Relaxed point defects in MgHgTe2 (R3m)

Each is one defect in a periodic cell, named by the atoms that it adds and removes. Nearby atoms may have rearranged, and its site needn't be the most stable one. Unless it was free, the lattice is the bulk crystal's, which may come from another functional.

Na in place of one Mg atom (Hg12Mg11NaTe24, charge +1), loosely relaxed in r2SCAN+rVV10:
48
Lattice="-9.197 2.6549 -7.4349 -2.2992 -9.2923 -7.4349 -11.4962 1.3275 7.4349" pbc="T T T"
Na -11.378 -6.671 -12.562
Hg -11.509 -3.611 -11.422
Te -13.638 -5.319 -10.295
Te -9.292 -5.245 -10.261
Mg -18.402 -5.278 -7.742
Mg -13.794 -5.331 -7.49
Mg -9.297 -5.276 -7.404
Mg -11.569 -1.272 -7.393
Te -16.169 -6.64 -6.704
Te -6.932 -6.617 -6.741
Te -18.45 -2.702 -6.695
Te -13.843 -2.678 -6.673
Te -11.421 1.381 -6.689
Te -9.241 -2.609 -6.623
Te -11.561 -6.631 -6.461
Hg -16.603 -6.329 -3.982
Hg -6.65 -6.637 -3.937
Hg -18.377 -2.857 -3.88
Hg -4.629 -2.843 -3.899
Hg -13.638 -2.683 -3.883
Hg -16.125 1.266 -3.874
Hg -11.815 1.356 -3.949
Hg -9.147 -2.668 -3.788
Hg -11.401 -6.71 -3.575
Te -8.976 -8.008 -3.033
Te -18.347 -0.184 -2.95
Hg -6.895 1.27 -2.969
Te -11.446 -3.988 -2.765
Te -6.903 -4.047 -2.831
Te -15.992 -3.947 -2.814
Te -2.248 -3.801 -2.769
Te -4.552 -0.157 -2.812
Te -13.867 -0.082 -2.792
Te -9.362 0.012 -2.835
Mg -18.485 -0.011 -0.205
Mg -16.084 -3.991 -0.006
Mg -6.949 -3.994 -0.028
Mg -13.819 -0.044 0.008
Mg -4.553 -0.033 0.042
Mg -9.249 0.054 -0.005
Mg -11.552 -3.892 0.057
Te -18.654 2.827 0.127
Te -13.799 -5.345 0.715
Te -16.184 -1.292 0.748
Te -6.928 -1.323 0.725
Te -11.51 -1.242 0.956
Hg -11.311 -1.186 3.785
Te -11.04 1.122 5.386

Na in place of one Mg atom (Hg24Mg23NaTe48, charge -1), relaxed in r2SCAN+rVV10:
96
Lattice="13.7954 7.9648 0 13.7954 -7.9648 0 -4.5985 5.3099 -14.8699" pbc="T T T"
Mg 6.892 1.367 -14.864
Mg 11.521 9.28 -14.865
Mg 18.327 5.289 -14.846
Mg 6.841 9.25 -14.847
Na 22.941 5.3 -14.669
Te 4.599 -0.002 -14.042
Te 13.785 -0.003 -14.042
Te 9.202 0.179 -14.038
Te -2.161 3.914 -14.045
Te 20.498 3.874 -14.008
Te 2.332 3.965 -14.037
Te 6.889 4.023 -14.036
Te 11.495 4.029 -14.036
Te 16.031 3.963 -14.026
Te 4.549 7.919 -14.019
Te 13.818 7.944 -14.039
Te 9.191 7.976 -14.041
Hg 9.212 0.068 -11.267
Hg -2.24 3.975 -11.272
Hg 4.643 -0.016 -11.203
Hg 13.764 -0.018 -11.204
Hg 2.311 3.978 -11.204
Hg 6.912 4.004 -11.202
Hg 11.493 3.999 -11.201
Hg 16.091 3.971 -11.187
Hg 20.65 3.966 -11.231
Hg 4.588 7.968 -11.18
Hg 9.199 8.022 -11.201
Hg 13.81 7.969 -11.203
Te 9.208 10.672 -10.254
Te 6.94 -1.332 -10.247
Te 11.47 -1.336 -10.242
Te 0.027 2.648 -10.208
Te 13.784 2.644 -10.237
Te 18.369 2.643 -10.181
Te 4.62 2.653 -10.247
Te 9.201 2.692 -10.193
Te 2.285 6.632 -10.229
Te 16.116 6.636 -10.246
Te 6.909 6.66 -10.229
Te 11.495 6.659 -10.242
Mg 6.899 -1.322 -7.465
Mg 11.495 -1.324 -7.46
Mg 4.62 2.669 -7.458
Mg 22.987 2.669 -7.474
Mg 11.498 6.645 -7.452
Mg 16.101 6.635 -7.456
Mg 16.09 -1.33 -7.436
Mg 13.791 2.647 -7.447
Mg 0.007 2.657 -7.43
Mg 9.203 2.679 -7.413
Mg 18.385 2.652 -7.403
Mg 6.907 6.647 -7.436
Te 13.79 -2.651 -6.596
Te 9.195 -2.648 -6.61
Te 2.326 1.334 -6.643
Te 6.907 1.332 -6.606
Te 11.496 1.327 -6.598
Te 16.083 1.321 -6.589
Te 20.701 1.337 -6.598
Te 4.605 5.319 -6.607
Te 9.205 5.331 -6.571
Te 13.797 5.303 -6.635
Te 18.398 5.316 -6.598
Te 11.484 9.305 -6.634
Hg 9.216 -2.663 -3.768
Hg 18.387 -2.657 -3.757
Hg 2.243 1.298 -3.809
Hg 6.889 1.324 -3.761
Hg 20.724 1.324 -3.752
Hg 25.355 1.295 -3.797
Hg 11.501 1.356 -3.752
Hg 13.795 5.394 -3.794
Hg 13.792 -2.667 -3.745
Hg 16.09 1.351 -3.742
Hg 9.224 5.331 -3.718
Hg 18.383 5.323 -3.747
Te 11.495 -4.001 -2.8
Te 16.104 -3.998 -2.81
Te 4.587 0.02 -2.806
Te 9.203 0.001 -2.811
Te 13.796 -0.003 -2.797
Te 18.401 0.007 -2.811
Te 23.017 0.024 -2.781
Te 6.908 3.988 -2.8
Te 11.527 3.993 -2.785
Te 16.078 4 -2.801
Te 20.694 3.991 -2.803
Te 13.803 7.976 -2.782
Mg 16.104 -3.932 -0.007
Mg 4.637 -0.013 -0.006
Mg 9.193 -0.012 -0.02
Mg 13.789 0.017 -0.003
Mg 18.381 0.007 -0.019
Mg 6.882 3.973 -0.004
Mg 20.698 3.975 -0.007
